Relaxed structures from a DFT study of these cases:
- Mg on In's site with added H near the interface of amorphous HfO2 on amorphous In2O3
- Mg on In's site near the interface of amorphous HfO2 on amorphous In2O3

They can include metastable forms and reference structures, such as a clean host or a free molecule. Learned potentials proposed many of the starting structures, and made any amorphous part.

A periodic cell (HHf40In51MgO158, charge +2), relaxed in r2SCAN:
251
Lattice="11 0 0 0 11 0 0 0 26.2338" pbc="T T T"
Hf 7.71 8.117 0.241
Hf 5.709 5.394 0.335
O 9.527 7.168 0.282
O 5.795 9.428 0.308
O 10.941 4.52 0.366
In 1.807 5.593 0.467
O 3.954 6.313 0.461
O 1.002 0.839 0.581
In 9.774 0.227 0.67
O 7.679 0.893 0.741
O 2.663 3.622 1.002
O 2.689 9.682 1.122
In 4.143 8.224 1.186
In 5.694 0.304 1.427
In 0.672 2.881 1.438
O 3.743 1.241 1.61
O 6.613 7.033 1.578
O 8.65 9.393 1.664
In 10.77 8.301 1.855
O 9.831 1.95 1.987
In 7.865 2.88 2.049
O 1.56 7.165 1.974
O 5.587 4.574 2.144
In 2.075 0.16 2.473
O 6.061 1.987 2.651
In 4.178 3.062 2.676
O 0.894 4.671 2.86
O 0.239 10.102 3.068
O 8.16 4.716 3.175
O 4.325 7.467 3.242
O 1.25 1.9 3.347
In 7.592 9.327 3.407
O 5.663 10.223 3.361
In 6.299 6.11 3.452
In 10.109 5.382 3.601
In 2.382 6.396 3.678
O 10.033 7.486 3.702
In 10.173 1.455 4.071
O 8.166 2.061 4.116
O 3.43 4.534 4.114
O 7.17 7.686 4.503
In 6.325 1.018 4.643
In 1.536 3.579 4.609
O 2.727 10.567 4.552
O 4.289 2.068 4.651
In 4.275 9.038 4.699
O 10.356 3.46 4.927
In 0.818 9.577 5.026
O 7.996 10.547 5.027
O 2.307 8.004 5.142
In 8.032 3.828 5.272
O 6.228 5.209 5.402
O 1.151 5.606 5.428
In 8.963 7.593 5.621
O 9.144 5.575 5.66
O 10.678 0.414 5.794
In 4.706 3.79 5.809
In 3.208 0.942 6.153
O 6.608 2.602 6.226
O 5.216 10.977 6.32
O 1.779 2.592 6.43
O 4.75 8.133 6.527
O 10.528 8.801 6.501
In 10.693 4.734 6.808
In 2.403 6.695 6.835
In 8.961 10.37 6.858
O 3.978 5.312 7.125
In 5.785 6.446 7.213
O 7.85 8.419 7.247
O 4.147 2.46 7.512
In 0.304 1.57 7.573
O 9.776 3.056 7.729
O 1.932 10.957 7.651
In 5.758 9.518 7.842
In 5.992 1.538 7.912
O 1.355 5.079 8.082
O 9.689 5.885 8.396
O 7.452 10.988 8.356
In 2.85 3.749 8.516
O 7.083 5.375 8.502
O 1.784 7.731 8.484
O 10.161 0.007 8.551
In 0.575 9.391 8.553
In 8.168 7.3 9.046
O 4.781 0.052 9.142
O 5.917 7.842 9.057
O 1.51 2.219 9.361
In 9.105 4.066 9.456
In 0.467 6.382 9.508
In 2.738 0.461 9.625
O 10.086 8.242 9.604
O 6.447 2.465 9.711
O 4.004 4.572 9.989
In 8.689 0.385 10.079
In 6.052 4.49 10.095
O 1.528 9.983 10.418
O 9.55 2.177 10.621
O 10.75 4.725 10.61
In 5.455 1.024 10.982
Mg 5.642 7.864 11.026
In 0.528 2.83 11.174
O 7.929 4.42 11.229
O 7.825 7.664 11.15
O 3.506 1.304 11.407
O 0.841 7.046 11.479
O 5.786 5.952 11.583
In 9.863 8.222 11.69
O 5.603 9.872 11.751
O 9.136 10.218 11.807
O 7.29 0.989 11.87
In 2.066 8.676 11.907
O 2.015 4.183 11.983
In 3.774 5.338 11.963
O 3.803 7.498 12.104
H 4.81 9.841 12.323
In 8.405 2.753 12.447
In 7.639 6.083 12.611
O 0.914 1.477 12.849
In 0.284 5.427 12.775
O 4.688 3.575 13.006
O 10.279 3.638 13.033
In 2.941 2.451 13.124
O 9.556 6.793 13.249
O 0.263 9.016 13.217
In 7.337 10.261 13.167
In 10.448 10.903 13.381
O 3.219 9.434 13.502
O 6.193 8.355 13.692
O 9.224 1.466 14.001
O 7.177 3.204 14.125
O 3.976 5.831 14.144
Hf 4.22 7.88 14.332
O 1.598 3.788 14.446
O 6.796 5.781 14.482
O 3.7 1.131 14.615
O 0.826 6.372 14.645
O 8.866 9.373 14.555
Hf 0.079 2.573 14.674
Hf 5.441 4.162 14.774
In 2.262 10.598 14.89
O 6.891 0.245 15.03
Hf 10.502 7.937 15.066
O 6.135 8.304 15.176
O 0.45 0.508 15.255
Hf 2.422 5.38 15.525
Hf 7.942 2.114 15.658
O 9.601 3.515 15.7
O 1.201 8.87 15.653
O 3.642 3.774 15.96
O 9.176 6.394 16.148
O 3.322 7.205 16.101
Hf 4.915 0.61 16.207
O 3.825 9.801 16.17
O 5.926 2.554 16.265
Hf 7.158 6.703 16.304
Hf 8.149 10.013 16.444
O 9.178 0.741 16.629
O 0.871 2.466 16.694
O 5.705 5.312 16.653
O 9.881 8.932 16.884
Hf 9.365 4.68 17.307
Hf 2.367 8.564 17.289
O 1.821 5.034 17.393
O 7.203 8.41 17.351
O 6.378 10.893 17.449
Hf 0.103 0.81 17.483
O 8.02 3.171 17.543
O 3.588 1.119 17.621
Hf 2.604 3.071 17.675
Hf 6.24 3.969 18.003
O 1.339 10.291 17.99
O 0.827 7.424 18.066
O 7.645 5.626 18.182
O 4.434 3.36 18.576
O 10.636 4.458 18.767
O 8.564 10.135 18.782
Hf 10.228 8.597 18.924
O 1.481 1.625 19.009
Hf 6.566 9.685 19.042
O 10.028 1.571 19.055
O 3.223 9.021 19.141
Hf 1.277 5.797 19.328
Hf 2.918 0.118 19.407
O 5.86 7.876 19.442
O 2.149 3.855 19.636
O 3.214 6.219 19.597
O 9.026 7.292 19.778
O 4.979 10.739 19.865
Hf 0.222 2.928 20.146
O 6.16 4.468 20.063
Hf 7.154 6.412 20.192
O 10.556 9.981 20.349
Hf 8.941 0.528 20.43
Hf 4.117 3.66 20.535
O 0.463 7.495 20.539
Hf 4.048 7.664 20.514
O 7.222 1.782 20.602
O 3.674 1.681 20.794
O 7.203 10.229 21.009
O 0.303 4.925 21.151
O 8.467 5.135 21.237
O 1.981 10.711 21.238
O 9.58 2.463 21.361
Hf 5.631 0.769 21.511
O 5.484 6.606 21.482
Hf 7.479 3.485 21.819
Hf 9.908 6.539 21.822
Hf 0.88 9.095 21.783
O 1.098 2.458 21.982
O 3.199 4.692 21.983
O 7.819 7.558 21.977
O 2.787 8.063 22.037
O 5.392 2.846 22.133
O 9.283 0.123 22.396
O 10.016 8.519 22.638
O 4.274 10.921 22.733
Hf 2.486 1.065 22.82
Hf 8.035 9.541 22.88
Hf 1.325 4.438 22.983
O 0.698 6.487 23.113
O 6.472 4.781 23.184
Hf 10.224 1.769 23.3
Hf 6.455 6.804 23.352
O 6.789 0.315 23.537
O 8.209 2.806 23.544
Hf 4.452 4.383 23.617
O 6.13 8.838 23.587
O 0.811 0.578 23.815
O 3.008 2.805 23.813
O 1.168 9.029 23.846
O 9.279 6.25 23.877
O 4.532 6.429 23.905
O 10.763 3.646 23.967
Hf 2.615 7.293 24.003
O 2.481 5.206 24.501
Hf 5.018 10.294 24.533
Hf 10.457 7.86 24.689
O 8.555 8.979 24.783
O 3.131 0.414 24.855
O 3.518 8.873 24.994
O 9.346 1.149 25.056
Hf 7.397 1.754 25.098
In 9.371 4.683 25.271
O 6.897 6.568 25.36
O 4.992 3.83 25.496
O 5.462 1.083 25.602
O 1.244 7.301 25.582
Hf 1.732 10.132 25.555
In 3.534 2.224 25.88
O 7.745 3.665 26.218
O 10.847 9.495 26.228

A periodic cell (HHf40In51MgO158), relaxed in r2SCAN:
251
Lattice="11 0 0 0 11 0 0 0 26.2338" pbc="T T T"
O 10.885 9.496 0.012
Hf 7.718 8.146 0.213
O 5.838 9.48 0.248
Hf 5.56 5.507 0.322
O 9.523 7.152 0.26
O 10.986 4.582 0.418
O 3.876 6.478 0.529
In 9.836 0.24 0.625
O 1.068 0.841 0.563
In 1.799 5.711 0.604
O 7.734 0.874 0.737
O 2.72 3.693 0.99
O 2.798 9.69 1.109
In 5.73 0.358 1.382
In 0.766 2.914 1.413
In 4.323 8.31 1.433
O 3.784 1.288 1.589
O 6.486 7.205 1.634
O 8.674 9.346 1.659
O 9.906 1.99 1.884
In 10.732 8.343 1.904
In 7.934 2.883 2.038
O 5.573 4.629 2.099
O 1.523 7.274 2.093
In 2.13 0.161 2.449
O 6.103 2.036 2.624
In 4.19 3.087 2.695
O 1.029 4.774 2.89
O 8.251 4.747 3.014
O 0.21 10.194 3.076
O 5.631 10.176 3.207
O 1.375 1.963 3.285
In 7.495 9.2 3.327
O 4.264 7.512 3.409
In 6.489 5.956 3.451
In 10.155 5.334 3.597
O 10.034 7.452 3.725
In 2.365 6.459 3.806
In 10.284 1.425 3.911
O 8.251 2.018 4.078
O 3.505 4.531 4.176
O 7.167 7.594 4.488
O 2.701 10.565 4.486
In 6.345 0.962 4.552
O 4.351 2.022 4.636
O 10.436 3.425 4.739
In 1.58 3.615 4.66
In 4.257 9.055 4.869
O 7.929 10.458 4.911
In 0.822 9.612 5.055
O 2.255 8.056 5.305
O 6.421 5.036 5.416
In 8.31 3.593 5.51
O 1.286 5.593 5.575
In 8.973 7.522 5.622
O 10.713 0.47 5.689
O 9.25 5.494 5.67
In 4.807 3.735 5.814
In 3.22 0.879 6.116
O 5.127 10.706 6.135
O 6.691 2.41 6.194
O 1.835 2.553 6.434
O 10.393 8.881 6.467
O 4.634 7.928 6.656
In 8.997 10.527 6.661
In 10.773 4.939 7.022
In 2.636 6.729 7.011
In 6.037 6.355 7.165
O 7.629 7.912 7.166
O 4.194 5.2 7.254
O 9.645 3.1 7.412
In 0.332 1.575 7.526
O 4.222 2.337 7.451
O 1.893 10.872 7.558
In 6.02 1.354 7.829
In 5.762 9.303 7.924
O 1.581 5.011 8.142
O 7.42 10.763 8.062
O 10.123 6.466 8.314
O 10.138 0.083 8.391
In 2.972 3.589 8.539
O 7.324 5.123 8.568
O 1.734 7.678 8.623
In 0.367 9.226 8.563
O 4.719 10.932 8.948
In 8.297 7.155 9.061
O 5.996 7.587 9.109
In 8.693 3.47 9.33
O 1.521 2.135 9.356
In 2.676 0.305 9.544
O 6.63 2.385 9.56
In 0.712 6.031 9.742
O 9.572 8.848 9.704
O 10.463 4.316 9.972
In 8.656 10.791 10.007
In 6.033 4.531 10.14
O 4.048 4.144 10.196
O 1.331 9.987 10.39
O 9.316 1.793 10.628
In 5.63 0.779 10.772
O 6.723 9.976 10.779
In 0.359 2.841 11.1
Mg 6.036 7.961 11.072
O 7.952 7.251 11.165
O 3.651 1.017 11.281
O 7.798 4.252 11.302
O 3.505 7.504 11.368
O 1.676 4.794 11.519
O 0.423 7.16 11.457
O 5.692 5.964 11.669
In 9.647 8.257 11.831
In 1.827 8.695 11.907
In 3.676 5.359 11.975
H 4.035 7.876 12.095
O 8.983 10.267 12.101
In 8.257 2.571 12.412
O 6.674 1.192 12.483
In 7.612 5.854 12.735
O 1.079 1.698 12.772
In 3.139 2.133 12.945
O 10.218 3.675 12.852
In 0.213 5.51 12.967
O 4.446 3.676 13.135
O 5.744 8.593 13.068
In 7.047 10.22 13.131
O 0.168 9.027 13.331
O 9.467 6.773 13.434
O 3.089 9.053 13.54
In 10.155 10.797 13.716
O 9.251 1.615 14.02
O 3.965 6.099 14.144
O 7.191 3.482 14.177
O 1.52 4.072 14.269
Hf 0.16 2.666 14.547
O 3.672 0.991 14.587
O 6.676 6.018 14.588
Hf 4.547 8.107 14.711
O 8.763 9.339 14.658
Hf 5.39 4.309 14.822
O 0.782 6.487 14.765
In 2.235 10.442 14.805
O 6.883 0.339 15.127
O 0.499 0.557 15.148
Hf 10.443 7.973 15.175
Hf 2.43 5.529 15.526
Hf 7.937 2.209 15.617
O 9.688 3.617 15.658
O 1.188 8.868 15.734
O 6.24 8.456 15.781
O 3.583 3.867 15.927
O 3.872 9.759 16.06
Hf 4.926 0.629 16.193
O 5.894 2.606 16.263
O 9.199 6.513 16.269
O 3.365 7.212 16.332
Hf 7.137 6.826 16.462
Hf 8.039 10.051 16.492
O 9.142 0.794 16.562
O 0.922 2.463 16.581
O 5.691 5.352 16.726
O 9.998 9.294 16.887
Hf 9.393 4.718 17.285
Hf 0.102 0.808 17.4
O 1.751 5.081 17.381
Hf 2.278 8.544 17.378
O 8.037 3.214 17.485
O 6.239 10.72 17.484
O 3.652 1.171 17.622
Hf 2.572 3.145 17.647
O 7.789 8.358 17.774
O 1.495 10.431 17.887
Hf 6.244 3.981 18.02
O 0.668 7.496 18.119
O 7.648 5.606 18.255
O 4.402 3.437 18.562
O 10.615 4.458 18.783
Hf 9.928 8.621 18.823
O 8.483 10.373 18.806
O 10.072 1.577 19.027
O 1.493 1.694 18.95
Hf 6.567 9.674 19.134
O 3.167 9.058 19.199
Hf 2.921 0.165 19.375
Hf 1.212 5.839 19.365
O 5.824 7.842 19.381
O 2.133 3.907 19.642
O 3.148 6.283 19.579
O 9.058 7.192 19.898
O 4.962 10.725 19.915
Hf 0.239 2.941 20.135
O 6.13 4.468 20.093
Hf 7.142 6.402 20.216
O 10.501 9.911 20.25
Hf 8.947 0.596 20.419
Hf 4.089 3.669 20.531
Hf 4.024 7.682 20.52
O 7.207 1.796 20.586
O 0.504 7.432 20.639
O 3.662 1.705 20.788
O 7.193 10.238 21.055
O 0.287 4.918 21.183
O 1.928 10.754 21.21
O 9.586 2.484 21.337
O 8.431 5.132 21.288
Hf 5.63 0.774 21.541
O 5.479 6.656 21.517
Hf 0.852 9.101 21.736
Hf 7.452 3.484 21.829
Hf 9.903 6.531 21.837
O 1.094 2.473 21.993
O 3.2 4.725 21.985
O 7.805 7.592 21.988
O 2.783 8.063 22.055
O 5.376 2.845 22.151
O 9.33 0.121 22.369
O 10.016 8.524 22.638
O 4.26 10.92 22.727
Hf 2.479 1.065 22.82
Hf 8.053 9.557 22.882
Hf 1.322 4.448 23.023
O 6.466 4.779 23.196
O 0.65 6.459 23.21
Hf 10.238 1.784 23.282
Hf 6.501 6.798 23.381
O 6.789 0.316 23.507
O 8.216 2.765 23.505
Hf 4.445 4.4 23.619
O 6.167 8.829 23.635
O 0.821 0.592 23.818
O 3 2.822 23.815
O 1.158 9.033 23.827
O 9.207 6.28 23.889
O 10.757 3.654 24.007
O 4.577 6.434 23.987
Hf 2.631 7.307 24.02
O 2.506 5.227 24.505
Hf 5.038 10.301 24.536
Hf 10.478 7.87 24.686
O 8.588 9.015 24.798
O 3.148 0.434 24.864
O 3.53 8.916 24.91
O 9.369 1.112 25.013
Hf 7.444 1.769 25.101
In 9.407 4.757 25.331
O 6.903 6.553 25.42
O 4.986 3.89 25.513
O 5.494 1.135 25.573
O 1.278 7.361 25.612
Hf 1.791 10.097 25.556
In 3.55 2.249 25.876
O 7.855 3.589 26.177

A periodic cell (HHf40In51MgO158), relaxed in r2SCAN:
251
Lattice="11 0 0 0 11 0 0 0 26.2338" pbc="T T T"
O 10.877 9.506 0.013
Hf 7.711 8.152 0.216
Hf 5.565 5.506 0.331
O 9.516 7.162 0.265
O 5.829 9.485 0.256
O 10.981 4.587 0.414
O 3.877 6.476 0.529
In 9.83 0.25 0.628
O 1.059 0.851 0.569
In 1.796 5.714 0.587
O 7.727 0.883 0.739
O 2.712 3.699 0.996
O 2.786 9.695 1.113
In 5.723 0.364 1.389
In 0.755 2.926 1.423
In 4.312 8.313 1.424
O 3.774 1.293 1.594
O 6.489 7.203 1.638
O 8.665 9.355 1.663
O 9.896 1.999 1.892
In 10.722 8.347 1.904
In 7.923 2.89 2.045
O 5.567 4.633 2.11
O 1.509 7.269 2.084
In 2.118 0.168 2.453
O 6.093 2.041 2.631
In 4.18 3.091 2.701
O 1.009 4.775 2.9
O 8.239 4.745 3.044
O 0.201 10.197 3.077
O 5.629 10.186 3.219
O 1.362 1.968 3.295
In 7.494 9.207 3.335
O 4.254 7.52 3.402
In 6.478 5.967 3.462
In 10.145 5.35 3.616
O 10.023 7.469 3.739
In 2.354 6.46 3.797
In 10.273 1.434 3.919
O 8.238 2.016 4.085
O 3.489 4.538 4.181
O 7.156 7.604 4.5
O 2.688 10.57 4.494
In 6.335 0.965 4.563
O 4.337 2.029 4.642
In 1.564 3.62 4.67
O 10.419 3.433 4.754
In 4.247 9.063 4.864
O 7.924 10.457 4.927
In 0.806 9.614 5.054
O 2.239 8.056 5.297
O 6.404 5.051 5.427
In 8.291 3.606 5.505
O 1.261 5.601 5.577
In 8.957 7.538 5.642
O 10.705 0.474 5.695
O 9.231 5.509 5.683
In 4.795 3.744 5.817
In 3.207 0.884 6.126
O 5.114 10.715 6.144
O 6.677 2.422 6.199
O 1.821 2.56 6.444
O 10.396 8.885 6.488
O 4.616 7.941 6.65
In 8.993 10.534 6.677
In 10.745 4.952 7.036
In 2.614 6.726 6.993
In 6.013 6.375 7.176
O 7.61 7.929 7.189
O 4.171 5.211 7.251
O 9.623 3.113 7.422
In 0.315 1.585 7.532
O 4.207 2.35 7.455
O 1.882 10.878 7.575
In 6.008 1.375 7.843
In 5.742 9.329 7.923
O 1.555 5.023 8.146
O 7.408 10.785 8.065
O 10.113 6.495 8.332
O 10.132 0.093 8.404
In 2.951 3.601 8.536
O 7.304 5.16 8.583
In 0.378 9.229 8.581
O 1.792 7.678 8.663
O 4.705 10.961 8.963
In 8.267 7.184 9.088
O 5.933 7.62 9.12
In 8.664 3.488 9.337
O 1.499 2.151 9.36
In 2.666 0.332 9.561
O 6.611 2.425 9.566
O 9.572 8.863 9.706
In 0.684 6.023 9.758
O 10.435 4.324 9.983
In 8.637 10.81 10.008
H 3.202 7.495 10.107
O 4.024 4.192 10.181
In 6.013 4.56 10.153
O 1.351 9.979 10.4
O 9.293 1.818 10.634
In 5.611 0.829 10.799
O 6.704 10.032 10.79
In 0.33 2.837 11.102
O 3.46 7.516 11.05
Mg 5.881 7.996 11.11
O 7.896 7.322 11.174
O 3.63 1.083 11.288
O 7.776 4.3 11.319
O 1.654 4.8 11.523
O 0.423 7.171 11.466
O 5.65 5.998 11.669
In 9.642 8.274 11.829
In 1.878 8.677 11.912
In 3.649 5.4 11.965
O 9 10.292 12.088
In 8.253 2.62 12.43
O 6.675 1.241 12.5
In 7.56 5.926 12.736
O 1.042 1.678 12.77
O 10.209 3.681 12.859
In 3.097 2.181 12.971
In 0.185 5.517 12.969
O 4.447 3.696 13.125
O 5.801 8.636 13.087
In 7.075 10.264 13.123
O 0.183 9.033 13.325
O 9.441 6.791 13.425
O 3.114 9.038 13.516
In 10.194 10.825 13.68
O 9.244 1.621 14.025
O 3.873 6.132 14.069
O 7.204 3.53 14.208
O 1.531 4.049 14.249
O 3.661 0.998 14.578
Hf 0.151 2.667 14.56
O 6.558 6.086 14.565
Hf 4.585 8.081 14.635
O 8.783 9.372 14.647
Hf 5.382 4.301 14.822
O 0.737 6.462 14.781
In 2.243 10.429 14.78
O 6.883 0.351 15.13
O 0.509 0.557 15.152
Hf 10.432 7.994 15.169
Hf 2.413 5.539 15.514
Hf 7.934 2.209 15.625
O 9.691 3.624 15.665
O 1.193 8.861 15.719
O 6.245 8.479 15.787
O 3.578 3.882 15.918
O 3.871 9.754 16.04
Hf 4.92 0.615 16.183
O 9.159 6.517 16.247
O 5.887 2.606 16.258
O 3.381 7.196 16.312
Hf 7.113 6.844 16.471
Hf 8.039 10.051 16.486
O 9.143 0.797 16.568
O 0.92 2.468 16.581
O 5.696 5.343 16.724
O 9.994 9.281 16.886
Hf 9.38 4.731 17.283
Hf 2.305 8.544 17.35
Hf 0.105 0.81 17.399
O 1.749 5.083 17.377
O 8.037 3.217 17.489
O 6.241 10.731 17.487
O 3.65 1.169 17.614
Hf 2.571 3.151 17.642
O 7.782 8.363 17.778
O 1.491 10.425 17.884
Hf 6.243 3.979 18.022
O 0.682 7.501 18.107
O 7.639 5.611 18.262
O 4.399 3.437 18.56
O 10.608 4.47 18.778
Hf 9.945 8.624 18.831
O 8.488 10.373 18.809
O 1.493 1.698 18.947
O 10.072 1.582 19.029
Hf 6.57 9.679 19.131
O 3.173 9.059 19.182
Hf 2.919 0.167 19.366
Hf 1.211 5.848 19.354
O 5.82 7.847 19.377
O 2.128 3.912 19.636
O 3.148 6.283 19.581
O 9.052 7.204 19.899
O 4.958 10.726 19.916
Hf 0.234 2.949 20.13
O 6.123 4.473 20.096
Hf 7.136 6.409 20.216
O 10.503 9.925 20.255
Hf 8.944 0.602 20.419
Hf 4.083 3.676 20.529
Hf 4.02 7.691 20.512
O 7.202 1.803 20.587
O 0.492 7.449 20.624
O 3.662 1.71 20.784
O 7.189 10.245 21.056
O 0.283 4.928 21.178
O 1.93 10.758 21.208
O 9.582 2.493 21.337
O 8.426 5.14 21.29
Hf 5.623 0.781 21.537
O 5.474 6.666 21.513
Hf 0.849 9.11 21.735
Hf 7.445 3.493 21.83
Hf 9.899 6.54 21.834
O 1.091 2.481 21.989
O 3.194 4.729 21.985
O 7.799 7.598 21.992
O 2.776 8.074 22.048
O 5.37 2.853 22.153
O 9.323 0.13 22.371
O 10.011 8.532 22.638
O 4.256 10.932 22.731
Hf 2.474 1.073 22.818
Hf 8.046 9.565 22.883
Hf 1.317 4.457 23.017
O 6.459 4.789 23.197
O 0.652 6.472 23.198
Hf 10.232 1.793 23.281
Hf 6.486 6.809 23.38
O 6.785 0.325 23.514
O 8.209 2.778 23.509
Hf 4.439 4.406 23.62
O 6.159 8.84 23.636
O 0.814 0.602 23.815
O 2.994 2.829 23.817
O 1.153 9.044 23.825
O 9.213 6.287 23.893
O 10.753 3.664 24.002
O 4.563 6.443 23.976
Hf 2.623 7.316 24.013
O 2.495 5.235 24.507
Hf 5.03 10.312 24.538
Hf 10.47 7.88 24.685
O 8.581 9.021 24.799
O 3.14 0.441 24.867
O 3.523 8.923 24.913
O 9.363 1.125 25.017
Hf 7.436 1.776 25.103
In 9.401 4.758 25.328
O 6.893 6.564 25.419
O 4.977 3.898 25.516
O 5.486 1.141 25.579
O 1.272 7.371 25.608
Hf 1.784 10.103 25.558
In 3.54 2.255 25.879
O 7.842 3.603 26.185

A periodic cell (HHf40In51MgO158, charge +1, net moment 1 μB), relaxed in r2SCAN:
251
Lattice="11 0 0 0 11 0 0 0 26.2338" pbc="T T T"
O 10.878 9.517 0.002
Hf 7.718 8.148 0.217
Hf 5.567 5.512 0.285
O 9.522 7.19 0.287
O 5.824 9.498 0.271
O 10.937 4.577 0.393
O 3.858 6.455 0.503
O 1.045 0.867 0.567
In 1.774 5.678 0.563
In 9.817 0.252 0.657
O 7.716 0.896 0.749
O 2.688 3.691 0.989
O 2.758 9.715 1.121
In 4.271 8.311 1.334
In 5.712 0.379 1.396
In 0.723 2.921 1.396
O 3.766 1.307 1.599
O 6.471 7.192 1.586
O 8.662 9.397 1.652
O 9.873 2.013 1.924
In 10.739 8.366 1.875
In 7.901 2.913 2.024
O 1.513 7.259 2.042
O 5.576 4.646 2.074
In 2.104 0.196 2.455
O 6.09 2.057 2.637
In 4.196 3.116 2.676
O 0.955 4.768 2.863
O 8.181 4.74 3.147
O 0.205 10.206 3.059
O 1.321 1.989 3.297
In 7.514 9.315 3.333
O 5.63 10.252 3.269
In 6.343 6.07 3.432
O 4.295 7.526 3.35
In 10.12 5.41 3.569
In 2.377 6.489 3.736
O 10.003 7.512 3.696
In 10.254 1.517 3.971
O 8.222 2.06 4.092
O 3.495 4.577 4.128
O 7.119 7.686 4.445
O 2.696 10.632 4.506
In 6.336 1.026 4.605
O 4.355 2.079 4.649
In 1.581 3.653 4.609
In 4.256 9.112 4.8
O 10.408 3.518 4.866
In 0.794 9.656 5.03
O 7.911 10.507 4.991
O 2.25 8.109 5.199
In 8.154 3.78 5.334
O 6.339 5.142 5.4
O 1.288 5.658 5.494
In 8.905 7.632 5.576
O 10.703 0.524 5.72
O 9.193 5.612 5.654
In 4.772 3.789 5.823
In 3.232 0.941 6.138
O 6.703 2.498 6.244
O 5.129 10.764 6.175
O 1.865 2.631 6.399
O 10.368 8.928 6.46
O 4.592 7.999 6.606
In 8.981 10.577 6.734
In 10.769 4.947 6.846
In 2.626 6.786 6.893
O 7.587 8.053 7.145
O 4.136 5.28 7.206
In 5.976 6.45 7.196
In 0.343 1.721 7.518
O 4.227 2.407 7.474
O 9.79 3.239 7.645
O 1.929 10.964 7.602
In 5.681 9.461 7.855
In 6.069 1.528 7.972
O 1.503 5.064 8.085
O 7.464 10.877 8.273
O 10.2 0.2 8.382
O 1.605 7.746 8.407
In 2.958 3.696 8.527
O 9.83 6.115 8.477
In 0.467 9.439 8.518
O 7.211 5.289 8.602
O 4.771 0.067 9.068
In 8.174 7.378 9.075
O 5.928 7.819 9.092
O 1.514 2.228 9.338
In 9.03 4.124 9.427
In 2.703 0.434 9.599
In 0.662 6.238 9.561
O 9.672 8.902 9.604
O 6.468 2.437 9.767
In 8.865 0.097 10.02
O 4.038 4.345 10.107
In 6.065 4.483 10.182
O 1.434 10 10.386
O 10.718 4.629 10.546
O 9.479 2.044 10.594
In 5.422 0.989 10.985
Mg 5.453 7.832 11.01
In 0.462 2.765 11.17
O 3.502 7.35 11.229
O 7.863 7.564 11.154
O 7.924 4.412 11.303
O 3.458 1.299 11.382
O 0.571 7.102 11.422
O 5.415 9.853 11.613
O 5.731 5.954 11.652
In 9.782 8.259 11.709
In 2.033 8.612 11.825
O 9.007 10.216 11.944
O 1.92 4.247 11.974
In 3.7 5.392 11.969
O 7.118 0.964 12.076
H 4.67 9.777 12.245
In 8.349 2.668 12.414
In 7.563 6.132 12.684
In 0.185 5.414 12.778
O 0.894 1.446 12.856
O 10.252 3.593 13.014
In 2.905 2.446 13.109
O 4.585 3.652 13.098
O 0.302 9.038 13.22
In 7.169 10.149 13.187
O 9.521 6.816 13.322
O 6.08 8.323 13.434
O 3.297 9.151 13.45
In 10.339 10.849 13.486
O 9.213 1.481 14.03
O 7.155 3.213 14.149
O 3.942 6.057 14.149
O 1.613 3.763 14.459
O 3.651 1.019 14.563
O 6.786 5.799 14.575
O 0.803 6.337 14.636
O 8.878 9.341 14.579
Hf 0.09 2.546 14.66
Hf 4.43 8.019 14.733
In 2.234 10.446 14.713
Hf 5.457 4.179 14.809
O 6.86 0.225 15.055
Hf 10.484 7.902 15.087
O 0.479 0.461 15.252
Hf 2.432 5.416 15.507
Hf 7.935 2.073 15.644
O 6.271 8.338 15.599
O 9.614 3.486 15.701
O 1.232 8.8 15.655
O 3.649 3.805 15.96
O 3.84 9.692 16.057
Hf 4.902 0.589 16.167
O 9.218 6.376 16.208
O 5.9 2.498 16.279
O 3.375 7.122 16.349
Hf 7.188 6.686 16.416
Hf 8.084 9.928 16.441
O 9.139 0.667 16.613
O 0.857 2.423 16.696
O 5.725 5.275 16.725
O 9.928 8.986 16.892
Hf 9.384 4.626 17.312
Hf 2.322 8.53 17.34
O 1.776 5.003 17.372
O 6.287 10.718 17.433
Hf 0.084 0.751 17.45
O 8.02 3.122 17.531
O 3.579 1.062 17.585
Hf 2.589 3.066 17.646
O 7.488 8.306 17.632
Hf 6.248 3.91 18.036
O 1.345 10.277 18.012
O 0.785 7.407 18.083
O 7.679 5.552 18.25
O 4.426 3.298 18.579
O 10.633 4.424 18.793
O 8.559 10.194 18.82
Hf 10.168 8.587 18.921
O 1.495 1.609 19.004
O 10.045 1.554 19.042
Hf 6.584 9.65 19.088
O 3.213 9.004 19.177
Hf 1.262 5.776 19.33
Hf 2.919 0.109 19.405
O 5.83 7.851 19.471
O 2.148 3.843 19.625
O 3.201 6.19 19.608
O 9.053 7.243 19.842
O 4.979 10.738 19.872
Hf 0.241 2.9 20.138
O 6.13 4.457 20.08
Hf 7.152 6.395 20.201
O 10.553 9.954 20.345
Hf 8.95 0.537 20.427
Hf 4.1 3.648 20.528
Hf 4.035 7.628 20.536
O 7.223 1.782 20.589
O 0.481 7.477 20.557
O 3.664 1.673 20.811
O 7.196 10.232 21.039
O 0.312 4.92 21.163
O 1.981 10.701 21.246
O 9.595 2.458 21.35
O 8.45 5.128 21.268
Hf 5.631 0.762 21.51
O 5.484 6.59 21.531
Hf 7.473 3.471 21.825
Hf 9.912 6.532 21.82
Hf 0.883 9.082 21.781
O 1.104 2.453 21.994
O 3.204 4.7 21.985
O 7.814 7.572 21.974
O 5.391 2.84 22.137
O 2.791 8.029 22.069
O 9.304 0.118 22.393
O 10.019 8.514 22.642
O 4.284 10.911 22.731
Hf 2.503 1.061 22.82
Hf 8.041 9.546 22.881
Hf 1.33 4.446 23
O 6.49 4.758 23.21
O 0.667 6.474 23.158
Hf 10.248 1.764 23.287
Hf 6.51 6.783 23.371
O 6.802 0.3 23.534
O 8.231 2.776 23.521
Hf 4.461 4.385 23.608
O 6.158 8.814 23.629
O 0.834 0.571 23.819
O 3.015 2.813 23.814
O 1.169 9.021 23.849
O 9.23 6.268 23.879
O 10.772 3.642 23.987
O 4.59 6.413 24.01
Hf 2.638 7.294 24.041
O 2.495 5.219 24.499
Hf 5.044 10.303 24.539
Hf 10.467 7.866 24.688
O 8.579 9.005 24.791
O 3.157 0.433 24.862
O 9.377 1.125 25.037
O 3.529 8.905 24.955
Hf 7.439 1.753 25.096
In 9.383 4.7 25.269
O 6.929 6.554 25.402
O 4.975 3.88 25.51
Hf 1.774 10.125 25.549
O 5.487 1.135 25.581
O 1.25 7.327 25.599
In 3.54 2.255 25.874
O 7.824 3.602 26.181
